Relaxed point defects in OsSrCa6Zn8C16O48 (R-3)

Each is one defect in a periodic cell, named by the atoms that it adds and removes. Nearby atoms may have rearranged, and its site needn't be the most stable one. Unless it was free, the lattice is the bulk crystal's, which may come from another functional.

Zn in place of one O atom (C16Ca6O47OsSrZn9, charge -1, atomic moments summing to 0.9 μB), loosely relaxed in r2SCAN:
80
Lattice="-4.8047 -8.322 0 -9.6094 0 0 -4.8047 -2.774 -10.6128" pbc="T T T"
Ca -12.223 -7.006 -10.593
Os -4.782 -2.763 -10.541
O -6.562 -2.543 -9.391
C -11.933 -9.692 -9.256
O -11.229 -8.627 -9.256
O -9.029 -6.66 -9.256
O -10.859 -5.372 -9.319
O -13.215 -9.631 -9.157
O -8.334 -9.485 -9.164
O -15.934 -8.541 -9.165
C -9.577 -5.499 -9.237
O -8.831 -4.443 -9.203
O -13.673 -4.342 -9.225
O -11.317 -2.446 -9.184
C -16.676 -9.604 -9.149
C -14.359 -5.44 -9.055
O -6.028 -5.436 -9.142
O -13.707 -6.527 -8.84
Zn -9.545 -8.288 -8.109
Zn -11.947 -4.069 -8.057
Zn -7.195 -4.118 -7.995
Zn -14.374 -8.28 -7.889
O -10.123 -9.941 -6.981
O -10.731 -7.119 -6.943
O -10.255 -3.791 -6.945
C -4.753 -2.77 -6.892
O -7.971 -7.911 -6.814
C -7.22 -6.867 -6.751
O -5.493 -3.829 -6.808
O -13.085 -2.869 -6.805
C -9.565 -2.718 -6.817
O -14.952 -9.894 -6.722
C -11.981 -6.927 -6.732
O -7.738 -5.691 -6.73
O -8.273 -2.806 -6.733
O -12.783 -7.928 -6.629
O -15.553 -7.027 -6.636
O -12.387 -5.713 -6.512
Ca -11.774 -9.702 -5.355
Ca -7.299 -9.574 -5.332
Sr -9.859 -5.573 -5.268
Ca -4.814 -5.512 -5.282
O -11.341 -3.213 -4.392
O -4.662 -1.255 -4.229
C -9.669 -8.307 -4.073
O -10.881 -7.852 -4.087
O -8.677 -7.492 -4.069
O -8.833 -1.067 -4.07
C -14.286 -8.301 -3.884
C -12.11 -4.117 -3.891
O -3.782 -3.977 -3.893
O -6.562 -3.26 -3.949
O -5.968 -8.317 -3.845
O -6.687 -5.487 -3.837
C -7.259 -4.34 -3.81
O -13.67 -7.172 -3.749
O -8.536 -4.255 -3.693
O -11.547 -5.184 -3.451
Zn -9.648 -2.76 -2.994
Zn -5.085 -2.822 -2.651
Zn -7.146 -7.163 -2.591
Zn -12.112 -6.888 -2.464
O -3.293 -0.516 -1.819
O -6.012 -1.179 -1.743
O -5.611 -4.553 -1.453
O -10.405 -6.63 -1.378
C -2.83 -1.651 -1.38
O -8.249 -6.052 -1.3
C -4.918 -5.625 -1.312
O -3.638 -5.602 -1.265
O -3.666 -2.639 -1.303
Zn -10.54 -1.607 -1.277
C -7.229 -1.286 -1.332
O -5.547 -6.765 -1.196
C -9.503 -5.723 -1.196
O -7.776 -2.4 -1.181
O -12.668 -8.466 -1.104
O -9.781 -4.549 -0.804
Ca -4.754 -0.016 -0.056
Ca -11.952 -4.109 -0.041

Zn in place of one O atom (C16Ca6O47OsSrZn9, charge -3, atomic moments summing to 0.6 μB), loosely relaxed in r2SCAN:
80
Lattice="-4.8047 -8.322 0 -9.6094 0 0 -4.8047 -2.774 -10.6128" pbc="T T T"
Ca -14.355 -11.025 -10.596
Ca -16.693 -7.232 -10.596
Os -4.799 -2.769 -10.546
O -8.454 -9.629 -9.419
O -6.699 -2.536 -9.419
C -12.028 -9.679 -9.252
O -11.336 -8.606 -9.338
O -9.039 -6.693 -9.327
C -9.616 -5.54 -9.259
O -10.899 -5.443 -9.284
O -13.723 -4.466 -9.332
C -16.795 -9.786 -9.172
C -14.466 -5.522 -9.16
O -6.136 -5.477 -9.224
O -8.902 -4.466 -9.207
O -11.433 -2.617 -9.175
O -13.309 -9.616 -9.049
O -16.08 -8.726 -8.986
O -13.864 -6.654 -8.967
Zn -9.632 -8.303 -8.137
Zn -12.016 -4.178 -7.981
Zn -7.256 -4.101 -8.027
Zn -14.433 -8.336 -7.784
O -10.277 -9.98 -7.22
C -4.834 -2.755 -7.08
O -10.771 -6.989 -7.044
O -5.495 -3.865 -7.029
O -7.974 -7.918 -6.88
O -13.162 -2.781 -6.922
C -12.025 -6.897 -6.811
C -7.227 -6.877 -6.779
O -7.748 -5.698 -6.765
O -12.752 -7.949 -6.701
O -10.368 -3.825 -6.742
C -9.651 -2.753 -6.698
O -8.363 -2.837 -6.713
O -15.034 -9.924 -6.602
O -15.559 -7.01 -6.618
O -12.543 -5.715 -6.635
Ca -11.793 -9.614 -5.314
Ca -4.899 -5.302 -5.263
Ca -7.484 -9.585 -5.204
Sr -9.717 -5.72 -5.164
O -9.646 -9.286 -4.826
O -6.499 -3.465 -4.488
O -11.006 -7.576 -4.183
O -3.491 -3.842 -4.064
C -14.388 -8.274 -3.878
O -8.662 -7.495 -3.906
O -13.802 -7.124 -3.917
C -7.226 -4.355 -3.95
O -8.89 -1.039 -3.918
C -9.788 -8.34 -3.812
O -6.057 -8.337 -3.809
O -6.712 -5.541 -3.795
C -11.846 -3.95 -3.753
O -11.098 -2.894 -3.844
O -8.458 -4.151 -3.621
O -11.353 -5.057 -3.375
Zn -12.108 -6.987 -2.658
Zn -7.268 -7.147 -2.585
Zn -9.419 -2.617 -2.63
Zn -4.553 -3.129 -2.293
Zn -5.553 -1.151 -2.345
O -13.276 -5.636 -1.461
C -7.262 -1.133 -1.525
O -5.554 -6.871 -1.267
C -4.943 -5.734 -1.346
O -5.635 -4.662 -1.341
O -2.666 -2.705 -1.284
O -7.924 -2.286 -1.347
C -2.175 -1.525 -1.262
O -2.901 -0.476 -1.297
O -12.768 -8.341 -1.205
O -8.367 -6.049 -1.162
C -9.57 -5.585 -1.152
O -10.489 -1.428 -1.215
O -10.577 -6.391 -1.079
O -9.759 -4.316 -1.058
Ca -7.44 -4.047 -0.065

Os in place of one O atom (C16Ca6O47Os2SrZn8, charge +2), loosely relaxed in r2SCAN:
80
Lattice="-4.8047 -8.322 0 -9.6094 0 0 -4.8047 -2.774 -10.6128" pbc="T T T"
Ca -7.351 -6.908 -10.593
Ca -11.926 -7.008 -10.513
Ca -9.72 -2.826 -10.492
O -6.525 -2.61 -9.561
O -13.772 -4.362 -9.526
C -11.912 -9.753 -9.308
O -8.513 -9.607 -9.343
C -14.468 -5.476 -9.315
O -6.128 -5.44 -9.299
O -10.929 -5.314 -9.253
C -16.835 -9.69 -9.185
O -13.183 -9.722 -9.202
O -11.21 -8.709 -9.175
O -16.113 -8.619 -9.191
O -9.195 -6.72 -9.218
O -13.809 -6.559 -9.151
C -9.656 -5.521 -9.176
O -8.856 -4.513 -9.169
O -11.47 -2.511 -9.07
Zn -9.563 -8.356 -7.975
Zn -14.418 -8.279 -7.983
Zn -7.233 -4.191 -8.02
Zn -12.056 -4.139 -7.994
O -10.747 -7.102 -6.866
O -5.566 -3.856 -6.947
C -4.849 -2.788 -6.889
O -10.203 -9.952 -6.84
O -12.798 -7.951 -6.759
O -7.924 -8.008 -6.762
C -7.168 -6.955 -6.777
C -12.016 -6.933 -6.815
O -7.697 -5.786 -6.812
O -10.42 -3.692 -6.801
O -13.178 -2.906 -6.812
C -9.597 -2.711 -6.773
O -14.847 -9.827 -6.667
O -15.499 -7.077 -6.686
O -12.493 -5.726 -6.733
O -8.32 -2.934 -6.75
Ca -12.007 -9.712 -5.375
Sr -9.666 -5.512 -5.363
Ca -4.785 -5.399 -5.383
Ca -12.049 -1.459 -5.391
O -6.377 -3.197 -4.007
O -4.339 -1.171 -3.962
C -9.664 -8.32 -3.862
C -14.363 -8.16 -3.851
O -10.957 -8.181 -3.878
O -6.097 -8.211 -3.867
O -13.695 -7.094 -3.916
O -3.618 -3.914 -3.908
O -8.915 -7.278 -3.831
O -6.585 -5.409 -3.788
C -7.116 -4.235 -3.83
C -11.956 -4.069 -3.776
O -8.397 -4.113 -3.774
O -11.161 -3.038 -3.822
O -9 -1.034 -3.772
O -11.438 -5.239 -3.683
Zn -4.835 -2.768 -2.689
Zn -11.955 -6.909 -2.632
Zn -7.371 -6.862 -2.601
Zn -9.46 -3.208 -2.439
Os -10.308 -0.945 -2.054
O -8.062 -8.463 -1.46
O -5.91 -1.412 -1.502
C -2.603 -1.233 -1.544
O -10.35 -6.707 -1.352
O -13.106 -5.729 -1.436
O -5.318 -4.434 -1.428
O -3.178 -2.364 -1.424
O -8.361 -5.665 -1.312
C -9.652 -5.643 -1.294
C -4.758 -5.586 -1.349
O -7.802 -2.551 -1.327
C -7.173 -1.45 -1.318
O -10.235 -4.493 -1.195
O -12.573 -8.595 -1.108
O -5.54 -6.617 -1.103
Os -9.675 -0.073 -0.157

Os in place of one O atom (C16Ca6O47Os2SrZn8, charge +4), loosely relaxed in r2SCAN:
80
Lattice="-4.8047 -8.322 0 -9.6094 0 0 -4.8047 -2.774 -10.6128" pbc="T T T"
Ca -16.851 -7.285 -10.461
Ca -12.01 -6.895 -10.531
Ca -9.686 -2.786 -10.458
O -13.85 -4.383 -9.739
O -6.455 -2.565 -9.599
O -8.485 -9.682 -9.461
C -11.86 -9.695 -9.363
C -14.579 -5.462 -9.435
O -6.239 -5.407 -9.44
O -11.151 -8.653 -9.288
C -16.834 -9.88 -9.179
O -13.121 -9.705 -9.228
O -9.068 -6.727 -9.194
O -13.927 -6.533 -9.2
C -9.611 -5.564 -9.133
O -10.899 -5.459 -9.127
O -8.899 -4.491 -9.138
O -11.531 -2.726 -9.144
O -16.071 -8.849 -9.018
Zn -9.555 -8.343 -8.004
Zn -7.258 -4.203 -8.021
Zn -14.453 -8.306 -7.916
Zn -11.901 -4.204 -7.877
O -5.532 -3.877 -7.076
O -12.764 -7.965 -6.996
C -4.82 -2.814 -6.968
O -10.164 -9.972 -6.892
C -11.977 -6.968 -6.88
O -13.148 -2.94 -6.863
O -10.72 -7.201 -6.786
C -7.188 -6.954 -6.773
O -7.713 -5.789 -6.824
O -7.951 -8.005 -6.723
O -15.517 -7.076 -6.703
O -12.427 -5.761 -6.738
O -8.258 -2.924 -6.713
O -10.394 -3.617 -6.605
C -9.516 -2.678 -6.598
O -14.705 -9.777 -6.378
Ca -11.978 -9.531 -5.475
Ca -14.357 -5.393 -5.511
Ca -12.079 -1.49 -5.426
Sr -9.653 -5.587 -5.348
O -13.512 -7.323 -4.314
O -6.477 -2.98 -4.08
O -6.571 -5.206 -3.986
C -7.166 -4.053 -3.963
C -14.334 -8.139 -3.887
O -8.443 -4.021 -3.853
O -3.655 -3.89 -3.941
O -10.859 -8.17 -3.785
O -6.034 -7.961 -3.806
C -9.569 -8.298 -3.694
O -11.435 -5.159 -3.677
C -12.006 -4.014 -3.731
O -11.259 -2.931 -3.652
O -4.209 -1.137 -3.747
O -8.845 -7.238 -3.628
O -9.168 -0.962 -3.319
Zn -4.969 -2.778 -2.757
Zn -7.261 -6.523 -2.712
Zn -11.876 -6.854 -2.628
Zn -9.524 -3.094 -2.542
Os -1.14 -0.78 -1.986
O -13.161 -5.657 -1.593
O -5.436 -4.415 -1.561
C -4.809 -5.523 -1.478
O -7.915 -2.47 -1.455
C -7.244 -1.396 -1.353
O -5.97 -1.407 -1.427
O -10.381 -6.613 -1.253
O -8.333 -5.697 -1.293
C -9.618 -5.581 -1.285
O -3.024 -0.57 -1.272
O -5.565 -6.582 -1.23
O -10.146 -4.406 -1.232
O -3.325 -2.827 -1.175
C -2.662 -1.816 -1.249
O -12.643 -8.532 -1.15
Os -14.492 -8.366 -0.233

Os in place of one O atom (C16Ca6O47Os2SrZn8, charge -4), loosely relaxed in r2SCAN:
80
Lattice="-4.8047 -8.322 0 -9.6094 0 0 -4.8047 -2.774 -10.6128" pbc="T T T"
Os -4.835 -2.822 -10.414
O -10.82 -5.263 -9.467
O -6.719 -2.552 -9.354
C -12.096 -9.712 -9.256
O -8.553 -9.623 -9.287
O -11.399 -8.637 -9.3
O -9.039 -6.645 -9.255
C -9.551 -5.468 -9.294
O -13.726 -4.507 -9.295
C -14.447 -5.584 -9.177
O -6.112 -5.555 -9.214
O -8.8 -4.426 -9.234
C -16.879 -9.716 -9.063
O -13.382 -9.673 -9.141
O -13.816 -6.711 -9.062
O -11.472 -2.517 -9.047
O -16.22 -8.622 -8.898
Zn -9.711 -8.288 -8.013
Zn -12.067 -4.165 -8.019
Zn -7.212 -4.112 -8.047
Zn -14.409 -8.352 -7.903
O -10.887 -6.797 -7.36
O -5.465 -3.88 -7.074
O -10.266 -9.971 -6.994
C -4.833 -2.766 -6.992
C -12.084 -6.829 -6.936
O -10.384 -3.759 -6.87
O -12.74 -7.917 -6.763
O -7.696 -5.726 -6.765
O -13.158 -2.803 -6.83
C -9.62 -2.723 -6.78
O -7.996 -7.942 -6.735
C -7.212 -6.923 -6.726
O -12.633 -5.666 -6.672
O -8.346 -2.853 -6.747
O -14.965 -9.879 -6.649
O -15.543 -7.074 -6.608
Sr -9.721 -5.539 -5.314
Ca -11.878 -9.587 -5.186
Ca -4.914 -5.356 -5.24
Ca -2.475 -1.427 -5.24
O -10.451 -7.765 -5.141
O -6.453 -3.538 -4.714
O -9.139 -9.356 -4.173
C -9.715 -8.084 -4.037
O -13.82 -7.25 -4.018
C -7.152 -4.317 -3.988
C -14.497 -8.326 -3.901
O -3.573 -3.968 -3.912
O -9.108 -1.157 -3.948
O -6.176 -8.303 -3.775
O -8.792 -7.099 -3.76
O -11.124 -3.111 -3.845
C -11.921 -4.144 -3.742
O -8.391 -4.078 -3.737
O -6.581 -5.417 -3.584
O -11.414 -5.299 -3.536
Zn -11.904 -7.197 -2.618
Zn -9.467 -2.702 -2.597
Os -5.798 -0.979 -2.642
Zn -7.3 -7.069 -2.518
Zn -4.776 -3.08 -2.152
O -13.11 -5.864 -1.477
C -7.34 -1.167 -1.501
C -4.762 -5.862 -1.259
O -2.804 -2.627 -1.287
O -8.005 -2.327 -1.332
O -2.945 -0.389 -1.264
O -5.491 -6.933 -1.247
O -8.293 -5.772 -1.205
O -9.886 -4.198 -1.198
C -2.258 -1.464 -1.231
C -9.532 -5.443 -1.099
O -5.326 -4.728 -1.05
O -10.569 -1.43 -1.138
O -12.706 -8.48 -0.825
O -10.436 -6.279 -0.781
Ca -5.051 -0.12 -0.156
Ca -7.272 -4.016 -0.077
Ca -11.93 -4.44 -0.028

Os in place of one O atom (C16Ca6O47Os2SrZn8, charge +1, atomic moments summing to 0.9 μB), loosely relaxed in r2SCAN:
80
Lattice="-4.8047 -8.322 0 -9.6094 0 0 -4.8047 -2.774 -10.6128" pbc="T T T"
Ca -7.331 -6.832 -10.605
Ca -11.9 -7.047 -10.535
Ca -9.654 -2.859 -10.528
O -13.735 -4.358 -9.459
O -6.594 -2.595 -9.498
O -8.519 -9.602 -9.252
C -14.424 -5.472 -9.279
O -6.086 -5.435 -9.251
O -10.907 -5.338 -9.269
C -16.833 -9.666 -9.197
O -13.24 -9.682 -9.184
C -11.96 -9.743 -9.245
O -16.129 -8.585 -9.203
O -9.184 -6.753 -9.211
O -13.777 -6.571 -9.156
C -9.637 -5.549 -9.184
O -8.818 -4.554 -9.189
O -11.457 -2.49 -9.171
O -11.253 -8.703 -9.086
Zn -12.056 -4.114 -8.055
Zn -14.409 -8.268 -8.003
Zn -7.195 -4.191 -8.006
Zn -9.561 -8.354 -7.938
O -5.532 -3.872 -6.877
O -10.378 -3.711 -6.939
C -9.586 -2.711 -6.85
O -10.187 -9.969 -6.807
O -10.737 -7.101 -6.809
C -7.173 -6.956 -6.763
C -12.005 -6.913 -6.779
O -7.711 -5.79 -6.795
O -13.143 -2.897 -6.794
O -8.306 -2.917 -6.768
C -4.817 -2.798 -6.844
O -14.866 -9.842 -6.75
O -7.916 -8.014 -6.74
O -12.807 -7.917 -6.715
O -15.5 -7.07 -6.691
O -12.468 -5.699 -6.725
Ca -12.015 -9.705 -5.36
Sr -9.696 -5.412 -5.378
Ca -14.375 -5.478 -5.339
Ca -11.982 -1.444 -5.344
O -11.147 -3.2 -3.991
O -6.386 -3.161 -3.958
O -4.321 -1.168 -3.993
O -9.053 -1.063 -3.966
C -9.677 -8.327 -3.903
O -10.966 -8.226 -3.865
O -8.956 -7.263 -3.922
O -3.648 -3.963 -3.897
C -14.394 -8.199 -3.817
O -6.139 -8.173 -3.842
O -13.714 -7.119 -3.819
O -6.582 -5.379 -3.775
C -11.987 -4.172 -3.838
C -7.116 -4.203 -3.797
O -11.519 -5.362 -3.716
O -8.398 -4.098 -3.735
Zn -7.415 -6.86 -2.672
Zn -4.792 -2.746 -2.675
Zn -12.009 -6.974 -2.583
Zn -9.499 -3.154 -2.439
Os -10.327 -0.916 -2.021
O -8.088 -8.426 -1.571
C -2.575 -1.183 -1.595
O -5.916 -1.416 -1.498
O -10.352 -6.724 -1.358
O -13.084 -5.71 -1.361
O -5.282 -4.402 -1.413
O -3.164 -2.323 -1.429
C -9.664 -5.652 -1.319
O -8.372 -5.667 -1.335
C -4.736 -5.562 -1.283
O -7.795 -2.571 -1.309
C -7.185 -1.458 -1.35
O -12.628 -8.619 -1.235
O -10.254 -4.506 -1.242
O -5.535 -6.559 -0.99
Os -4.849 -8.328 -0.075

Os in place of one O atom (C16Ca6O47Os2SrZn8, charge +3, atomic moments summing to 0.9 μB), loosely relaxed in r2SCAN:
80
Lattice="-4.8047 -8.322 0 -9.6094 0 0 -4.8047 -2.774 -10.6128" pbc="T T T"
Ca -11.936 -6.906 -10.581
Ca -16.876 -7.213 -10.482
Ca -9.744 -2.8 -10.462
O -13.761 -4.411 -9.533
O -8.462 -9.624 -9.374
C -14.486 -5.516 -9.382
O -6.148 -5.454 -9.397
O -6.446 -2.583 -9.431
C -11.868 -9.729 -9.29
O -11.178 -8.666 -9.281
O -13.847 -6.614 -9.251
O -13.139 -9.737 -9.179
O -9.129 -6.724 -9.229
C -9.623 -5.535 -9.169
O -10.904 -5.371 -9.19
O -8.859 -4.498 -9.174
C -16.801 -9.81 -9.138
O -16.016 -8.788 -9.098
O -11.501 -2.652 -9.036
Zn -7.189 -4.185 -8.072
Zn -14.344 -8.34 -7.993
Zn -9.599 -8.311 -7.958
Zn -12.015 -4.182 -7.894
O -12.704 -7.96 -6.943
C -7.135 -6.982 -6.865
C -11.992 -6.899 -6.886
O -7.636 -5.804 -6.893
O -5.545 -3.81 -6.949
C -4.842 -2.736 -6.867
O -10.212 -9.9 -6.792
O -7.918 -8.015 -6.787
O -15.468 -7.123 -6.832
O -10.717 -7.011 -6.849
O -12.552 -5.735 -6.791
O -13.168 -2.834 -6.814
O -10.419 -3.64 -6.661
O -8.261 -3.025 -6.678
C -9.517 -2.732 -6.619
O -14.654 -9.812 -6.404
Ca -4.867 -5.457 -5.49
Ca -12.101 -9.574 -5.412
Sr -9.515 -5.527 -5.358
Ca -12.004 -1.428 -5.391
O -13.478 -7.281 -4.263
O -6.05 -7.852 -4.067
O -6.736 -5.176 -3.991
O -3.698 -4.037 -3.96
O -6.5 -2.959 -3.999
C -14.394 -8.052 -3.897
C -7.255 -3.988 -3.907
O -10.86 -8.263 -3.798
O -11.437 -5.263 -3.793
C -12.03 -4.123 -3.829
O -8.526 -3.866 -3.807
O -11.307 -3.042 -3.784
O -4.18 -1.183 -3.752
C -9.571 -8.359 -3.727
O -8.864 -7.283 -3.698
O -14.07 -9.151 -3.215
Zn -4.922 -2.824 -2.772
Zn -11.879 -6.891 -2.7
Zn -7.283 -6.601 -2.738
Zn -9.685 -2.985 -2.483
Os -1.152 -0.69 -1.823
O -13.107 -5.701 -1.578
O -5.393 -4.481 -1.582
C -4.759 -5.584 -1.512
O -7.973 -2.472 -1.404
O -5.976 -1.494 -1.401
O -10.333 -6.665 -1.346
O -5.503 -6.663 -1.314
O -8.323 -5.671 -1.342
C -9.616 -5.601 -1.342
O -10.19 -4.451 -1.274
O -3.301 -2.82 -1.301
C -2.646 -1.789 -1.338
C -7.25 -1.432 -1.292
O -3.059 -0.544 -1.2
O -12.58 -8.557 -1.02
Os -9.597 -0.042 -0.037

Os in place of one O atom (C16Ca6O47Os2SrZn8, charge -1, atomic moments summing to 0.9 μB), loosely relaxed in r2SCAN:
80
Lattice="-4.8047 -8.322 0 -9.6094 0 0 -4.8047 -2.774 -10.6128" pbc="T T T"
Os -9.576 -11.016 -10.557
Ca -11.857 -6.983 -10.576
Ca -9.875 -2.781 -10.487
O -13.697 -4.35 -9.418
O -6.569 -2.512 -9.363
O -13.27 -9.643 -9.268
O -16.122 -8.54 -9.302
C -14.403 -5.445 -9.299
O -6.067 -5.393 -9.264
C -11.988 -9.69 -9.196
O -9.185 -6.695 -9.21
O -13.776 -6.567 -9.241
C -9.62 -5.484 -9.2
O -10.897 -5.256 -9.248
O -8.794 -4.496 -9.25
C -16.876 -9.575 -9.129
O -8.548 -9.462 -9.125
O -11.34 -8.611 -8.98
O -11.547 -2.416 -9.031
Zn -14.394 -8.224 -8.114
Zn -7.125 -4.147 -7.968
Zn -12.078 -4.062 -7.944
Zn -9.636 -8.35 -7.839
O -14.878 -9.84 -7
O -15.54 -7.021 -6.874
O -10.302 -3.715 -6.902
C -9.538 -2.68 -6.94
O -10.78 -7.034 -6.774
C -12.052 -6.857 -6.786
C -7.215 -6.939 -6.829
O -7.78 -5.781 -6.835
O -12.547 -5.662 -6.751
O -8.256 -2.825 -6.842
O -10.233 -10.002 -6.688
O -7.925 -8.01 -6.725
O -12.85 -7.864 -6.728
O -5.48 -3.923 -6.744
O -13.136 -2.841 -6.702
C -4.817 -2.82 -6.714
Ca -12.063 -9.602 -5.268
Sr -9.675 -5.42 -5.267
Ca -11.755 -1.471 -5.328
Ca -14.371 -6.004 -5.121
O -9.343 -1.567 -4.4
O -5.935 -8.064 -4.17
O -11.298 -3.446 -4.102
C -12.16 -4.387 -3.968
O -3.815 -4.167 -3.964
O -4.106 -1.207 -3.999
C -9.475 -8.376 -3.896
O -13.306 -7.817 -3.872
O -8.763 -7.297 -3.903
O -11.741 -5.611 -3.934
O -6.478 -3.097 -3.87
C -14.356 -8.686 -3.789
O -10.749 -8.287 -3.836
O -6.569 -5.339 -3.684
C -7.154 -4.181 -3.718
O -8.433 -4.125 -3.641
Zn -4.785 -2.772 -2.776
Zn -9.654 -2.773 -2.658
Zn -12.005 -7.09 -2.537
Zn -7.36 -6.945 -2.535
Os -5.674 -8.797 -1.973
O -3.086 -2.438 -1.687
C -2.654 -1.213 -1.687
O -5.942 -1.516 -1.455
O -10.334 -6.615 -1.434
O -13.034 -5.655 -1.422
C -9.642 -5.532 -1.412
O -10.223 -4.383 -1.429
O -5.187 -4.271 -1.36
O -8.284 -8.605 -1.344
O -8.352 -5.607 -1.333
O -7.942 -2.485 -1.314
C -7.209 -1.45 -1.266
C -4.667 -5.443 -1.198
O -12.484 -8.563 -0.977
O -5.449 -6.35 -0.726
Ca -2.495 -3.971 -0.066

Os in place of one O atom (C16Ca6O47Os2SrZn8, charge -3, atomic moments summing to 0.8 μB), loosely relaxed in r2SCAN:
80
Lattice="-4.8047 -8.322 0 -9.6094 0 0 -4.8047 -2.774 -10.6128" pbc="T T T"
Ca -11.872 -7.078 -10.587
Os -9.527 -11.009 -10.455
Ca -14.57 -10.909 -10.542
O -15.98 -8.571 -9.445
O -13.689 -4.354 -9.36
O -13.801 -6.568 -9.279
C -14.415 -5.433 -9.299
O -6.08 -5.366 -9.28
O -10.934 -5.304 -9.256
C -16.788 -9.545 -9.153
O -9.104 -6.588 -9.248
O -6.473 -2.466 -9.206
C -11.898 -9.655 -9.068
O -13.18 -9.618 -9.121
O -8.436 -9.352 -9.065
C -9.646 -5.42 -9.12
O -11.495 -2.406 -9.047
O -11.261 -8.56 -8.892
O -8.95 -4.37 -8.918
Zn -14.356 -8.184 -8.104
Zn -12.078 -4.024 -7.997
Zn -7.161 -4.118 -7.949
Zn -9.566 -8.294 -7.781
O -15.522 -6.889 -7.062
O -14.873 -9.774 -7.01
C -7.18 -6.884 -6.865
C -9.588 -2.631 -6.872
O -7.84 -7.988 -6.752
O -10.727 -6.917 -6.806
C -12.003 -6.792 -6.813
O -7.786 -5.752 -6.759
O -12.546 -5.623 -6.844
O -5.524 -3.856 -6.757
O -10.414 -3.614 -6.788
O -13.178 -2.785 -6.753
O -12.783 -7.811 -6.694
O -8.322 -2.837 -6.715
C -4.858 -2.757 -6.717
O -10.264 -9.934 -6.632
Ca -11.745 -1.533 -5.297
Ca -12.208 -9.577 -5.186
Ca -14.296 -6.088 -5.194
Sr -9.702 -5.336 -5.198
O -15.474 -7.985 -4.635
O -9.482 -1.597 -4.353
O -11.339 -3.563 -4.202
O -11.926 -5.694 -4.101
C -12.263 -4.432 -4.099
O -3.901 -4.143 -4.106
C -9.515 -8.343 -3.983
O -10.785 -8.241 -3.996
O -8.805 -7.26 -3.969
O -4.131 -1.168 -4.015
O -6.566 -5.323 -3.89
O -6.514 -3.07 -3.874
O -13.39 -7.896 -3.783
C -14.571 -8.669 -3.744
C -7.152 -4.186 -3.747
O -8.415 -4.158 -3.508
Zn -7.042 -7.255 -3.071
Zn -4.818 -2.757 -2.794
Zn -12.122 -7.09 -2.553
Zn -9.598 -2.732 -2.562
O -3.055 -2.685 -1.933
Os -0.943 -0.6 -1.798
O -10.397 -6.692 -1.619
O -13.07 -5.607 -1.468
O -10.254 -4.465 -1.501
O -5.3 -4.318 -1.455
C -2.619 -1.484 -1.542
O -5.884 -1.376 -1.525
C -9.685 -5.619 -1.426
C -4.705 -5.438 -1.192
O -7.79 -2.486 -1.198
C -7.132 -1.403 -1.216
O -8.461 -5.762 -1.116
O -12.468 -8.549 -0.912
O -5.395 -6.328 -0.596
O -3.345 -0.918 -0.645
Ca -2.447 -3.947 -0.144

C in place of one O atom (C17Ca6O47OsSrZn8, charge +2), loosely relaxed in r2SCAN:
80
Lattice="-4.8047 -8.322 0 -9.6094 0 0 -4.8047 -2.774 -10.6128" pbc="T T T"
Ca -16.802 -7.028 -10.592
Ca -11.998 -6.914 -10.604
Ca -14.521 -11.057 -10.549
O -13.699 -4.42 -9.467
O -8.572 -9.693 -9.362
C -14.446 -5.501 -9.289
O -6.106 -5.41 -9.308
O -8.821 -4.483 -9.267
O -6.486 -2.522 -9.344
C -16.879 -9.783 -9.188
O -13.202 -9.669 -9.195
C -11.922 -9.682 -9.248
O -11.25 -8.606 -9.208
O -9.06 -6.71 -9.24
O -13.853 -6.629 -9.159
C -9.579 -5.529 -9.219
O -10.864 -5.389 -9.232
O -16.178 -8.71 -9.121
O -11.518 -2.604 -9.142
Zn -9.587 -8.342 -8.008
Zn -7.189 -4.122 -8.009
Zn -14.421 -8.344 -7.941
Zn -11.98 -4.184 -7.933
O -10.783 -7.143 -6.876
O -7.668 -5.753 -6.876
O -5.484 -3.864 -6.856
O -10.139 -9.951 -6.789
C -12.047 -6.964 -6.821
C -7.192 -6.938 -6.796
O -12.528 -5.761 -6.772
O -10.309 -3.803 -6.82
O -13.093 -2.877 -6.777
O -8.279 -2.877 -6.777
C -9.568 -2.759 -6.788
C -4.772 -2.789 -6.824
O -14.911 -9.91 -6.696
O -12.835 -7.976 -6.714
O -8 -7.952 -6.724
O -15.53 -7.127 -6.694
Sr -9.611 -5.649 -5.369
Ca -11.986 -9.704 -5.33
Ca -7.214 -9.678 -5.296
Ca -14.371 -5.559 -5.336
O -6.601 -5.395 -3.876
C -7.144 -4.221 -3.88
O -8.422 -4.118 -3.892
O -3.672 -4.002 -3.88
O -6.415 -3.165 -3.937
C -9.628 -8.365 -3.774
O -10.916 -8.207 -3.815
O -13.719 -7.264 -3.764
O -8.862 -7.338 -3.755
O -11.473 -5.297 -3.793
C -12.003 -4.129 -3.812
O -11.249 -3.073 -3.839
O -9.004 -1.173 -3.765
O -4.316 -1.225 -3.846
C -14.406 -8.35 -3.707
O -6.087 -8.312 -3.63
Zn -9.515 -2.897 -2.802
Zn -11.995 -6.911 -2.657
Zn -4.845 -2.824 -2.676
Zn -7.217 -6.889 -2.639
O -7.943 -8.539 -1.458
O -10.383 -6.531 -1.35
O -13.111 -5.716 -1.402
O -8.326 -5.642 -1.418
C -9.608 -5.502 -1.425
O -5.36 -4.479 -1.447
O -10.13 -4.314 -1.425
O -8.013 -2.477 -1.447
O -3.013 -2.455 -1.417
O -6.027 -1.467 -1.417
C -4.769 -5.614 -1.343
C -7.301 -1.43 -1.34
C -2.514 -1.309 -1.342
O -12.68 -8.569 -1.116
O -5.513 -6.678 -1.122
C -1.119 -1.022 -0.953
Os -9.632 -0.065 -0.038
